Relaxed crystal structures

Cu2InGaTeS3 (P1), relaxed in r2SCAN:
{"group": "P1", "cell": {"a": 5.591, "b": 5.603, "c": 6.84, "alpha": 113.66, "beta": 114.18, "gamma": 90.32}, "sites": [["Cu", "1a", 0, 0, 0], ["Cu", "1a", 0.1728, 0.7171, 0.4493], ["In", "1a", 0.7262, 0.2705, 0.4649], ["Ga", "1a", 0.4538, 0.5294, 0.986], ["Te", "1a", 0.5776, 0.1093, 0.7351], ["S", "1a", 0.1102, 0.6587, 0.7435], ["S", "1a", 0.3214, 0.3935, 0.2153], ["S", "1a", 0.8416, 0.8617, 0.2153]]}
